Relaxed structures from a DFT study of interstitial Cr inside the layer in free-standing monolayer 2H-WSe2

They can include metastable forms and reference structures, such as a clean host or a free molecule. Learned potentials proposed many of the starting structures, and made any amorphous part.

A slab (CrSe72W36, charge +2), relaxed in r2SCAN+rVV10:
109
Lattice="19.7951 0 0 -9.8975 17.143 0 0 0 19" pbc="T T F"
Se 0.001 2.091 7.709
Se -6.437 13.24 7.709
Se 6.437 13.24 7.709
Se 3.305 1.922 7.835
Se 6.606 1.909 7.837
Se 9.898 1.909 7.83
Se 13.19 1.909 7.837
Se 16.491 1.921 7.835
Se -1.667 4.808 7.834
Se 1.668 4.808 7.834
Se 4.959 4.767 7.83
Se 8.252 4.759 7.83
Se 11.544 4.76 7.83
Se 14.837 4.767 7.83
Se -3.294 7.622 7.825
Se 0.001 7.63 7.829
Se 3.295 7.622 7.826
Se 6.599 7.608 7.83
Se 9.898 7.611 7.837
Se 13.197 7.608 7.83
Se -4.917 10.437 7.834
Se 4.918 10.437 7.834
Se -1.639 10.471 7.829
Se 1.641 10.471 7.829
Se 8.237 10.463 7.835
Se 11.56 10.463 7.835
Se -3.249 13.326 7.834
Se 0.001 13.328 7.825
Se 3.25 13.326 7.834
Se -4.931 16.187 7.835
Se -1.64 16.196 7.83
Se 1.641 16.196 7.83
Se 4.932 16.187 7.835
Se 9.898 13.349 7.892
Se -8.261 16.183 7.892
Se 8.262 16.183 7.892
W 3.341 0.024 9.5
W 9.898 0.008 9.5
W 16.455 0.024 9.5
W 0 0.433 9.5
W -1.643 2.902 9.5
W 1.644 2.902 9.5
W 4.952 2.868 9.5
W 8.254 2.86 9.5
W 11.542 2.86 9.5
W 14.844 2.868 9.5
W 0.001 5.738 9.5
W 3.317 5.735 9.5
W 6.606 5.71 9.5
W 9.898 5.707 9.5
W 13.19 5.71 9.5
W 16.479 5.735 9.5
W 4.94 8.546 9.5
W 14.856 8.546 9.5
W -1.648 8.572 9.5
W 1.649 8.572 9.501
W 8.24 8.563 9.5
W 11.556 8.563 9.5
W -6.556 11.411 9.5
W -3.278 11.417 9.5
W 0.001 11.427 9.5
W 3.279 11.417 9.5
W 6.557 11.412 9.5
W 9.899 11.38 9.5
W -7.873 14.068 9.5
W 7.873 14.069 9.5
W -4.913 14.258 9.5
W -1.623 14.291 9.5
W 1.624 14.291 9.5
W 4.914 14.258 9.5
Cr 9.898 15.238 9.5
W -3.288 17.14 9.5
W 3.289 17.14 9.5
Se 9.898 13.349 11.107
Se -8.261 16.183 11.107
Se 8.262 16.183 11.107
Se 3.305 1.921 11.165
Se 6.606 1.908 11.164
Se 9.898 1.909 11.171
Se 13.19 1.909 11.164
Se 16.491 1.921 11.165
Se -1.667 4.808 11.166
Se 1.668 4.808 11.167
Se 4.959 4.767 11.171
Se 8.252 4.759 11.171
Se 11.544 4.76 11.171
Se 14.837 4.767 11.171
Se -3.294 7.622 11.175
Se 0 7.63 11.172
Se 3.295 7.622 11.175
Se 6.599 7.608 11.171
Se 9.898 7.611 11.164
Se 13.197 7.608 11.171
Se -4.917 10.437 11.166
Se 4.918 10.437 11.167
Se -1.64 10.471 11.172
Se 1.641 10.471 11.172
Se 8.237 10.463 11.165
Se 11.56 10.463 11.165
Se -3.25 13.326 11.166
Se 0 13.328 11.175
Se 3.25 13.326 11.167
Se -4.931 16.187 11.165
Se -1.64 16.196 11.171
Se 1.641 16.196 11.171
Se 4.932 16.187 11.165
Se 0 2.091 11.291
Se -6.437 13.24 11.291
Se 6.438 13.24 11.291

A slab (CrSe72W36, net moment 2 μB), relaxed in r2SCAN+rVV10:
109
Lattice="19.7951 0 0 -9.8975 17.143 0 0 0 19" pbc="T T F"
Se 0.001 2.122 7.718
Se -6.437 13.241 7.728
Se 6.423 13.232 7.704
Se 3.296 1.923 7.84
Se 6.598 1.902 7.84
Se 9.898 1.906 7.833
Se 13.198 1.904 7.838
Se 16.5 1.926 7.835
Se -1.666 4.827 7.831
Se 1.667 4.826 7.83
Se 4.956 4.767 7.83
Se 8.252 4.757 7.832
Se 11.546 4.758 7.833
Se 14.841 4.768 7.831
Se -3.293 7.627 7.826
Se 0 7.639 7.827
Se 3.293 7.625 7.823
Se 6.597 7.607 7.829
Se 9.9 7.615 7.839
Se 13.201 7.609 7.833
Se -4.912 10.438 7.838
Se 4.909 10.433 7.827
Se -1.638 10.471 7.829
Se 1.635 10.47 7.825
Se 8.232 10.46 7.831
Se 11.57 10.462 7.838
Se -3.25 13.32 7.838
Se -0.002 13.326 7.825
Se 3.244 13.319 7.828
Se -4.939 16.177 7.843
Se -1.643 16.192 7.833
Se 1.642 16.193 7.83
Se 4.937 16.181 7.832
Se 9.892 13.317 7.905
Se -8.27 16.212 7.893
Se 8.265 16.207 7.885
W 3.337 0.022 9.505
W 9.898 0.003 9.499
W 16.462 0.021 9.493
W 0.002 0.441 9.498
W -1.636 2.934 9.499
W 1.638 2.934 9.499
W 4.947 2.87 9.499
W 8.251 2.856 9.5
W 11.546 2.856 9.499
W 14.851 2.87 9.499
W -3.314 5.743 9.5
W 3.316 5.743 9.498
W 6.603 5.71 9.498
W 9.898 5.708 9.499
W 13.194 5.71 9.501
W 0.001 5.754 9.499
W -4.935 8.546 9.503
W 4.936 8.546 9.496
W -1.646 8.577 9.501
W 1.647 8.576 9.498
W 8.235 8.561 9.497
W 11.562 8.561 9.502
W -6.535 11.408 9.508
W -3.271 11.411 9.504
W 0.001 11.425 9.5
W 3.272 11.411 9.495
W 6.536 11.406 9.491
W 9.898 11.364 9.499
W -7.892 14.055 9.519
W 7.893 14.052 9.48
W -4.904 14.24 9.508
W 4.904 14.24 9.491
W -1.621 14.286 9.502
W 1.622 14.286 9.497
Cr 9.897 15.249 9.496
W -3.29 17.133 9.502
W 3.292 17.133 9.497
Se 9.898 13.317 11.092
Se -8.263 16.209 11.109
Se 8.273 16.208 11.106
Se 3.296 1.926 11.163
Se 6.598 1.905 11.16
Se 9.899 1.906 11.166
Se 13.199 1.902 11.158
Se 16.502 1.922 11.157
Se -1.665 4.825 11.168
Se 1.668 4.826 11.167
Se 4.956 4.768 11.167
Se 8.251 4.758 11.166
Se 11.545 4.757 11.166
Se 14.841 4.766 11.168
Se -3.291 7.625 11.176
Se 0.002 7.639 11.172
Se 3.294 7.627 11.173
Se 6.596 7.608 11.166
Se 9.896 7.615 11.16
Se 13.2 7.607 11.17
Se -4.908 10.434 11.172
Se 4.912 10.437 11.161
Se -1.634 10.47 11.174
Se 1.639 10.471 11.17
Se 8.227 10.461 11.161
Se 11.565 10.46 11.168
Se -3.243 13.32 11.17
Se 0.003 13.326 11.174
Se 3.25 13.32 11.161
Se -4.935 16.182 11.167
Se -1.64 16.193 11.169
Se 1.645 16.192 11.166
Se 4.941 16.177 11.155
Se 0 2.121 11.278
Se -6.424 13.233 11.296
Se 6.436 13.24 11.27

A slab (CrSe72W36), relaxed in r2SCAN+rVV10:
109
Lattice="19.7951 0 0 -9.8975 17.143 0 0 0 19" pbc="T T F"
Se 0.001 2.113 7.711
Se -6.418 13.23 7.712
Se 6.42 13.23 7.712
Se 3.292 1.922 7.837
Se 6.596 1.903 7.841
Se 9.898 1.908 7.834
Se 13.2 1.903 7.841
Se 16.504 1.922 7.837
Se -1.663 4.821 7.835
Se 1.665 4.821 7.835
Se 4.955 4.767 7.833
Se 8.252 4.761 7.834
Se 11.545 4.761 7.834
Se 14.841 4.767 7.833
Se -3.291 7.624 7.825
Se 0.001 7.638 7.826
Se 3.292 7.624 7.825
Se 6.598 7.612 7.833
Se 9.898 7.623 7.842
Se 13.199 7.612 7.833
Se -4.904 10.435 7.835
Se 4.906 10.435 7.835
Se -1.633 10.467 7.827
Se 1.634 10.467 7.827
Se 8.23 10.475 7.837
Se 11.566 10.475 7.837
Se -3.24 13.317 7.835
Se 0.001 13.325 7.825
Se 3.242 13.317 7.835
Se -4.937 16.176 7.837
Se -1.642 16.194 7.833
Se 1.643 16.194 7.833
Se 4.939 16.176 7.837
Se 9.898 13.348 7.903
Se -8.26 16.184 7.902
Se 8.261 16.184 7.902
W 3.334 0.02 9.5
W 9.898 0.005 9.501
W 16.462 0.02 9.5
W 0.001 0.435 9.499
W -1.623 2.924 9.5
W 1.624 2.924 9.5
W 4.944 2.869 9.5
W 8.25 2.858 9.501
W 11.546 2.858 9.501
W 14.853 2.869 9.5
W -3.314 5.742 9.501
W 3.316 5.742 9.501
W 6.603 5.712 9.501
W 9.898 5.713 9.501
W 13.193 5.712 9.501
W 0.001 5.756 9.501
W -4.933 8.544 9.501
W 4.934 8.544 9.501
W -1.644 8.574 9.501
W 1.646 8.574 9.501
W 8.236 8.571 9.501
W 11.561 8.571 9.501
W -6.527 11.418 9.5
W -3.263 11.408 9.501
W 0.001 11.424 9.501
W 3.264 11.408 9.501
W 6.528 11.418 9.501
W 9.898 11.389 9.5
W -7.871 14.069 9.5
W 7.872 14.069 9.501
W -4.903 14.23 9.5
W 4.904 14.23 9.501
W -1.617 14.286 9.501
W 1.619 14.286 9.501
Cr 9.898 15.238 9.499
W -3.291 17.132 9.501
W 3.293 17.132 9.501
Se 9.898 13.348 11.097
Se -8.26 16.183 11.096
Se 8.261 16.183 11.096
Se 3.292 1.921 11.163
Se 6.596 1.903 11.16
Se 9.898 1.908 11.167
Se 13.201 1.903 11.16
Se 16.504 1.921 11.163
Se -1.663 4.82 11.166
Se 1.665 4.82 11.166
Se 4.955 4.767 11.168
Se 8.251 4.761 11.167
Se 11.545 4.761 11.167
Se 14.841 4.767 11.168
Se -3.291 7.624 11.177
Se 0.001 7.638 11.175
Se 3.292 7.624 11.177
Se 6.598 7.612 11.168
Se 9.898 7.623 11.16
Se 13.198 7.612 11.168
Se -4.905 10.435 11.167
Se 4.906 10.435 11.167
Se -1.633 10.467 11.176
Se 1.634 10.467 11.176
Se 8.231 10.475 11.164
Se 11.566 10.475 11.164
Se -3.241 13.317 11.167
Se 0.001 13.325 11.177
Se 3.242 13.317 11.167
Se -4.938 16.176 11.163
Se -1.642 16.194 11.168
Se 1.643 16.194 11.168
Se 4.939 16.176 11.164
Se 0.001 2.111 11.288
Se -6.419 13.23 11.289
Se 6.42 13.23 11.289

A slab (CrSe72W36, charge +1, net moment 1 μB), relaxed in r2SCAN+rVV10:
109
Lattice="19.7951 0 0 -9.8975 17.143 0 0 0 19" pbc="T T F"
Se 0.004 2.081 7.738
Se -6.444 13.248 7.738
Se 6.404 13.221 7.694
Se 6.605 1.909 7.848
Se 9.899 1.91 7.84
Se 13.195 1.909 7.845
Se 16.496 1.925 7.843
Se -1.665 4.806 7.848
Se 1.666 4.806 7.847
Se 4.957 4.768 7.84
Se 8.253 4.761 7.84
Se 11.546 4.761 7.84
Se 14.84 4.768 7.841
Se -3.295 7.621 7.837
Se -0.003 7.627 7.839
Se 3.289 7.617 7.833
Se 6.597 7.607 7.835
Se 9.901 7.615 7.844
Se 13.199 7.61 7.84
Se -4.918 10.441 7.847
Se 4.903 10.426 7.829
Se -1.643 10.469 7.839
Se 1.631 10.465 7.834
Se 8.234 10.461 7.832
Se 11.565 10.466 7.842
Se -3.252 13.325 7.847
Se -0.006 13.326 7.833
Se 3.234 13.319 7.83
Se -1.64 16.195 7.84
Se 1.639 16.196 7.835
Se 4.929 16.186 7.833
Se 3.305 1.924 7.854
Se 9.872 13.337 7.881
Se -8.246 16.191 7.914
Se -4.928 16.185 7.853
Se 8.238 16.166 7.881
W 3.355 0.031 9.525
W 9.9 0.007 9.507
W 16.457 0.022 9.495
W 0.02 0.419 9.53
W -1.64 2.906 9.516
W 1.647 2.911 9.518
W 4.955 2.873 9.512
W 8.256 2.861 9.509
W 11.545 2.86 9.508
W 14.847 2.868 9.509
W 0.001 5.739 9.513
W 3.316 5.735 9.51
W 6.606 5.713 9.507
W 9.899 5.711 9.508
W 13.192 5.712 9.51
W 16.48 5.735 9.512
W 4.936 8.544 9.503
W 14.856 8.548 9.511
W -1.648 8.572 9.511
W 1.645 8.571 9.508
W 8.238 8.565 9.502
W 11.557 8.567 9.508
W -6.551 11.412 9.516
W -3.277 11.416 9.512
W -0.003 11.425 9.508
W 3.271 11.412 9.5
W 6.539 11.403 9.488
W 9.898 11.384 9.494
W -7.874 14.092 9.531
W 7.869 14.066 9.455
W 4.897 14.248 9.489
W -4.903 14.257 9.518
W -1.623 14.289 9.51
W 1.62 14.288 9.503
Cr 9.887 15.231 9.487
W -3.282 17.141 9.512
W 3.289 17.137 9.502
Se 9.889 13.351 11.103
Se -8.232 16.198 11.116
Se 8.26 16.174 11.104
Se 3.312 1.931 11.184
Se 6.609 1.911 11.174
Se 9.901 1.909 11.177
Se 13.194 1.903 11.169
Se 16.493 1.914 11.17
Se -1.667 4.809 11.179
Se 1.668 4.813 11.181
Se 4.961 4.772 11.18
Se 8.254 4.763 11.176
Se 11.545 4.761 11.177
Se 14.838 4.766 11.18
Se -3.294 7.622 11.185
Se 0 7.631 11.182
Se 3.294 7.623 11.181
Se 6.598 7.613 11.174
Se 9.895 7.618 11.168
Se 13.196 7.61 11.179
Se -4.916 10.437 11.179
Se 4.914 10.438 11.165
Se -1.639 10.469 11.182
Se 1.639 10.47 11.177
Se 8.23 10.473 11.157
Se 11.554 10.469 11.169
Se -3.245 13.323 11.181
Se 0.001 13.326 11.181
Se 3.248 13.322 11.165
Se -4.919 16.189 11.184
Se -1.635 16.196 11.18
Se 1.644 16.193 11.174
Se 4.937 16.177 11.159
Se 0 2.097 11.306
Se -6.431 13.236 11.306
Se 6.438 13.241 11.26

A slab (CrSe72W36, charge +2), relaxed in HSE06:
109
Lattice="19.7233 0 0 -9.8616 17.0809 0 0 0 19" pbc="T T F"
Se 0 2.088 7.717
Se -6.41 13.19 7.718
Se 6.411 13.19 7.717
Se 3.294 1.917 7.838
Se 6.581 1.902 7.84
Se 9.861 1.902 7.832
Se 13.141 1.902 7.839
Se 16.429 1.917 7.837
Se 8.222 4.742 7.833
Se 11.501 4.743 7.832
Se -1.661 4.793 7.836
Se 1.662 4.792 7.836
Se 4.94 4.752 7.832
Se 14.783 4.752 7.832
Se -3.281 7.595 7.828
Se 0.001 7.603 7.831
Se 3.282 7.595 7.828
Se 6.574 7.58 7.833
Se 9.862 7.583 7.84
Se 13.15 7.58 7.832
Se -4.898 10.398 7.836
Se -1.633 10.432 7.831
Se 1.634 10.432 7.831
Se 4.899 10.399 7.836
Se 8.206 10.423 7.839
Se 11.518 10.423 7.839
Se -3.236 13.276 7.836
Se 0 13.278 7.828
Se 3.236 13.276 7.836
Se -4.912 16.128 7.838
Se -1.633 16.136 7.832
Se 1.633 16.136 7.832
Se 4.911 16.128 7.838
Se 9.862 13.301 7.9
Se -8.231 16.125 7.9
Se 8.231 16.124 7.898
W 3.333 0.026 9.5
W 9.861 0.008 9.499
W 16.392 0.026 9.499
W -0.001 0.426 9.5
W 8.224 2.85 9.5
W -1.64 2.894 9.5
W 1.639 2.894 9.5
W 4.934 2.859 9.5
W 11.499 2.85 9.499
W 14.79 2.859 9.499
W 0 5.718 9.5
W 3.304 5.715 9.5
W 6.582 5.69 9.5
W 9.862 5.687 9.5
W 13.142 5.69 9.499
W 16.42 5.715 9.499
W -1.641 8.541 9.499
W 1.642 8.541 9.5
W 4.921 8.515 9.5
W 8.209 8.532 9.5
W 11.515 8.532 9.5
W 14.803 8.515 9.5
W 9.862 11.336 9.501
W -6.531 11.367 9.501
W -3.266 11.374 9.5
W 0 11.385 9.499
W 3.266 11.375 9.5
W 6.532 11.367 9.5
W -7.849 14.021 9.501
W 7.849 14.022 9.501
W -4.892 14.206 9.5
W -1.617 14.238 9.499
W 1.617 14.238 9.499
W 4.892 14.206 9.499
Cr 9.861 15.183 9.501
W -3.276 17.077 9.5
W 3.275 17.077 9.499
Se 9.862 13.301 11.102
Se -8.231 16.125 11.101
Se 8.231 16.125 11.102
Se 3.295 1.917 11.162
Se 6.582 1.902 11.16
Se 9.862 1.902 11.167
Se 13.141 1.902 11.159
Se 16.429 1.917 11.161
Se 8.222 4.742 11.167
Se 11.502 4.742 11.167
Se -1.662 4.793 11.163
Se 1.662 4.793 11.164
Se 4.94 4.751 11.167
Se 14.783 4.751 11.166
Se -3.281 7.594 11.171
Se 0 7.603 11.168
Se 3.282 7.595 11.172
Se 6.574 7.58 11.168
Se 9.862 7.583 11.16
Se 13.15 7.58 11.167
Se -4.897 10.398 11.164
Se -1.633 10.432 11.168
Se 1.634 10.432 11.168
Se 4.899 10.399 11.164
Se 8.205 10.423 11.163
Se 11.519 10.422 11.162
Se -3.236 13.276 11.163
Se 0 13.279 11.171
Se 3.236 13.277 11.163
Se -4.911 16.128 11.161
Se -1.633 16.136 11.167
Se 1.633 16.136 11.167
Se 4.911 16.128 11.161
Se 0 2.088 11.283
Se -6.409 13.19 11.283
Se 6.41 13.19 11.283

A slab (CrSe72W36, charge +1, net moment 1 μB), relaxed in HSE06:
109
Lattice="19.7233 0 0 -9.8616 17.0809 0 0 0 19" pbc="T T F"
Se 0.004 2.082 7.725
Se -6.41 13.194 7.725
Se 6.387 13.176 7.721
Se 3.303 1.926 7.837
Se 6.586 1.904 7.841
Se 9.865 1.902 7.835
Se 13.146 1.899 7.842
Se 16.431 1.915 7.84
Se 8.225 4.744 7.835
Se 11.504 4.743 7.835
Se -1.659 4.79 7.837
Se 1.662 4.792 7.836
Se 4.942 4.755 7.834
Se 14.785 4.751 7.834
Se -3.282 7.593 7.83
Se -0.003 7.6 7.833
Se 3.278 7.591 7.829
Se 6.572 7.581 7.834
Se 9.862 7.587 7.842
Se 13.151 7.581 7.834
Se -4.898 10.4 7.837
Se -1.636 10.43 7.833
Se 1.627 10.427 7.832
Se 4.886 10.39 7.835
Se 8.2 10.425 7.841
Se 11.519 10.425 7.841
Se -3.235 13.275 7.836
Se -0.004 13.276 7.829
Se 3.224 13.269 7.835
Se -4.897 16.13 7.837
Se -1.628 16.135 7.834
Se 1.634 16.134 7.834
Se 4.91 16.122 7.841
Se 9.848 13.286 7.889
Se -8.189 16.147 7.902
Se 8.21 16.118 7.889
W 3.356 0.039 9.5
W 9.865 0.007 9.501
W 16.39 0.025 9.5
W 0.018 0.406 9.499
W 11.503 2.85 9.501
W -1.637 2.896 9.5
W 1.647 2.901 9.5
W 4.94 2.865 9.5
W 8.228 2.852 9.501
W 14.792 2.859 9.5
W 0.001 5.716 9.501
W 3.303 5.714 9.501
W 6.583 5.692 9.501
W 9.864 5.689 9.501
W 13.145 5.69 9.501
W 16.422 5.713 9.501
W -1.643 8.54 9.501
W 1.638 8.538 9.501
W 4.915 8.511 9.5
W 8.206 8.533 9.5
W 11.517 8.533 9.5
W 14.803 8.516 9.501
W 9.861 11.335 9.5
W -6.527 11.366 9.5
W -3.266 11.375 9.5
W -0.004 11.382 9.501
W 3.257 11.369 9.5
W 6.511 11.353 9.5
W -7.854 14.045 9.499
W 7.828 14.009 9.5
W -4.88 14.208 9.5
W -1.617 14.236 9.5
W 1.611 14.234 9.5
W 4.87 14.195 9.5
Cr 9.832 15.163 9.497
W -3.265 17.078 9.5
W 3.275 17.073 9.5
Se 9.848 13.287 11.109
Se -8.191 16.145 11.095
Se 8.212 16.118 11.108
Se 3.303 1.925 11.163
Se 6.586 1.904 11.16
Se 9.865 1.902 11.166
Se 13.146 1.899 11.159
Se 16.431 1.915 11.16
Se 8.225 4.745 11.166
Se 11.504 4.743 11.166
Se -1.659 4.789 11.164
Se 1.662 4.792 11.165
Se 4.942 4.755 11.167
Se 14.785 4.751 11.167
Se -3.282 7.593 11.171
Se -0.002 7.6 11.169
Se 3.278 7.591 11.172
Se 6.572 7.581 11.167
Se 9.862 7.587 11.159
Se 13.151 7.581 11.167
Se -4.899 10.4 11.164
Se -1.636 10.43 11.169
Se 1.627 10.428 11.169
Se 4.886 10.39 11.166
Se 8.2 10.425 11.159
Se 11.518 10.425 11.16
Se -3.236 13.275 11.165
Se -0.004 13.276 11.172
Se 3.224 13.269 11.166
Se -4.898 16.13 11.163
Se -1.628 16.135 11.167
Se 1.634 16.134 11.167
Se 4.91 16.122 11.159
Se 0.004 2.081 11.274
Se -6.411 13.195 11.274
Se 6.387 13.176 11.279

A slab (CrSe72W36, net moment 2 μB), relaxed in HSE06:
109
Lattice="19.7233 0 0 -9.8616 17.0809 0 0 0 19" pbc="T T F"
Se 0 2.128 7.726
Se -6.406 13.185 7.728
Se 6.402 13.183 7.728
Se 3.284 1.922 7.843
Se 6.574 1.898 7.843
Se 9.861 1.899 7.837
Se 13.149 1.897 7.844
Se 16.438 1.921 7.843
Se 8.22 4.74 7.837
Se 11.502 4.74 7.837
Se -1.662 4.815 7.834
Se 1.661 4.815 7.834
Se 4.937 4.752 7.835
Se 14.786 4.752 7.835
Se -3.281 7.601 7.828
Se -0.001 7.614 7.831
Se 3.28 7.6 7.828
Se 6.57 7.579 7.834
Se 9.861 7.585 7.843
Se 13.153 7.579 7.835
Se -4.891 10.397 7.835
Se -1.631 10.434 7.831
Se 1.629 10.434 7.831
Se 4.889 10.396 7.835
Se 8.196 10.418 7.839
Se 11.526 10.418 7.839
Se -3.235 13.271 7.837
Se -0.001 13.278 7.829
Se 3.233 13.27 7.836
Se -4.916 16.121 7.842
Se -1.635 16.134 7.835
Se 1.635 16.134 7.835
Se 4.916 16.121 7.842
Se 9.859 13.25 7.909
Se 8.223 16.149 7.894
Se -8.224 16.152 7.896
W 3.329 0.026 9.5
W 9.861 0.004 9.5
W 16.394 0.025 9.5
W 0.001 0.45 9.5
W 8.22 2.846 9.5
W 11.502 2.846 9.5
W -1.634 2.933 9.5
W 1.634 2.933 9.5
W 4.928 2.863 9.5
W 14.794 2.862 9.5
W -3.304 5.725 9.5
W 0 5.737 9.5
W 3.303 5.725 9.5
W 6.578 5.689 9.5
W 9.861 5.686 9.5
W 13.145 5.689 9.5
W -4.918 8.516 9.5
W -1.641 8.547 9.5
W 1.64 8.547 9.5
W 4.916 8.516 9.5
W 8.203 8.526 9.5
W 11.52 8.526 9.5
W 9.861 11.315 9.5
W -6.509 11.36 9.5
W -3.259 11.37 9.5
W -0.001 11.385 9.5
W 3.257 11.369 9.5
W 6.507 11.359 9.5
W -7.876 14.013 9.5
W 7.873 14.01 9.5
W -4.883 14.188 9.5
W -1.617 14.234 9.5
W 1.615 14.234 9.5
W 4.881 14.188 9.5
Cr 9.858 15.22 9.501
W -3.277 17.071 9.5
W 3.276 17.071 9.5
Se 9.859 13.249 11.092
Se 8.223 16.15 11.106
Se -8.223 16.152 11.105
Se 3.285 1.922 11.158
Se 6.574 1.898 11.157
Se 9.861 1.899 11.163
Se 13.149 1.897 11.157
Se 16.438 1.921 11.157
Se 8.22 4.74 11.163
Se 11.502 4.74 11.163
Se -1.662 4.815 11.166
Se 1.661 4.815 11.166
Se 4.937 4.752 11.165
Se 14.786 4.752 11.165
Se -3.281 7.601 11.172
Se -0.001 7.614 11.17
Se 3.28 7.6 11.172
Se 6.57 7.579 11.166
Se 9.861 7.585 11.157
Se 13.153 7.579 11.166
Se -4.891 10.397 11.165
Se -1.631 10.434 11.17
Se 1.629 10.434 11.17
Se 4.889 10.396 11.165
Se 8.196 10.418 11.161
Se 11.526 10.418 11.161
Se -3.235 13.271 11.164
Se -0.001 13.278 11.171
Se 3.233 13.27 11.164
Se -4.916 16.121 11.158
Se -1.635 16.134 11.165
Se 1.635 16.134 11.165
Se 4.916 16.121 11.158
Se 0 2.128 11.274
Se -6.406 13.185 11.272
Se 6.402 13.183 11.272

A slab (CrSe72W36), relaxed in HSE06:
109
Lattice="19.7233 0 0 -9.8616 17.0809 0 0 0 19" pbc="T T F"
Se 0 2.114 7.723
Se -6.387 13.177 7.723
Se 6.387 13.177 7.723
Se 3.281 1.918 7.842
Se 6.573 1.897 7.845
Se 9.862 1.901 7.837
Se 13.151 1.897 7.845
Se 16.442 1.918 7.842
Se 8.221 4.743 7.837
Se 11.503 4.743 7.837
Se -1.658 4.807 7.836
Se 1.658 4.807 7.836
Se 4.937 4.751 7.836
Se 14.786 4.751 7.836
Se -3.279 7.596 7.828
Se 0 7.611 7.829
Se 3.279 7.596 7.828
Se 6.572 7.583 7.836
Se 9.862 7.594 7.844
Se 13.151 7.583 7.836
Se -4.883 10.394 7.836
Se -1.627 10.428 7.829
Se 1.627 10.428 7.829
Se 4.884 10.394 7.836
Se 8.198 10.433 7.841
Se 11.526 10.433 7.841
Se -3.225 13.266 7.836
Se 0 13.276 7.828
Se 3.225 13.266 7.836
Se -4.917 16.117 7.842
Se -1.635 16.134 7.836
Se 1.635 16.134 7.836
Se 4.917 16.117 7.842
Se 9.862 13.293 7.91
Se -8.225 16.128 7.911
Se 8.225 16.128 7.911
W 3.325 0.021 9.5
W 9.862 0.005 9.5
W 16.399 0.021 9.5
W 0 0.428 9.5
W 8.22 2.848 9.5
W 11.504 2.848 9.5
W -1.622 2.923 9.5
W 1.622 2.923 9.5
W 4.926 2.86 9.5
W 14.797 2.86 9.5
W -3.302 5.721 9.5
W 0 5.736 9.5
W 3.303 5.721 9.5
W 6.579 5.691 9.5
W 9.862 5.691 9.5
W 13.145 5.691 9.5
W -4.914 8.513 9.5
W -1.638 8.543 9.5
W 1.639 8.543 9.5
W 4.915 8.513 9.5
W 8.204 8.538 9.5
W 11.52 8.538 9.5
W 9.862 11.344 9.5
W -6.498 11.367 9.5
W -3.25 11.366 9.5
W 0 11.381 9.5
W 3.251 11.366 9.5
W 6.498 11.367 9.5
W -7.847 14.019 9.5
W 7.847 14.02 9.5
W -4.875 14.178 9.5
W -1.612 14.233 9.5
W 1.612 14.233 9.5
W 4.876 14.177 9.5
Cr 9.862 15.183 9.5
W -3.278 17.07 9.5
W 3.278 17.07 9.5
Se 9.861 13.293 11.089
Se -8.225 16.127 11.089
Se 8.225 16.127 11.089
Se 3.281 1.917 11.159
Se 6.573 1.897 11.156
Se 9.862 1.901 11.163
Se 13.151 1.897 11.156
Se 16.442 1.917 11.159
Se 8.221 4.743 11.163
Se 11.503 4.743 11.163
Se -1.658 4.807 11.164
Se 1.658 4.807 11.165
Se 4.937 4.751 11.165
Se 14.786 4.751 11.165
Se -3.279 7.596 11.172
Se 0 7.611 11.171
Se 3.279 7.596 11.172
Se 6.572 7.583 11.164
Se 9.862 7.594 11.156
Se 13.151 7.583 11.164
Se -4.884 10.394 11.164
Se -1.627 10.429 11.171
Se 1.627 10.429 11.171
Se 4.884 10.394 11.164
Se 8.198 10.433 11.158
Se 11.526 10.434 11.158
Se -3.226 13.266 11.164
Se 0 13.276 11.173
Se 3.226 13.266 11.164
Se -4.917 16.117 11.159
Se -1.635 16.134 11.165
Se 1.635 16.134 11.165
Se 4.917 16.117 11.159
Se 0 2.113 11.277
Se -6.387 13.177 11.277
Se 6.388 13.177 11.277
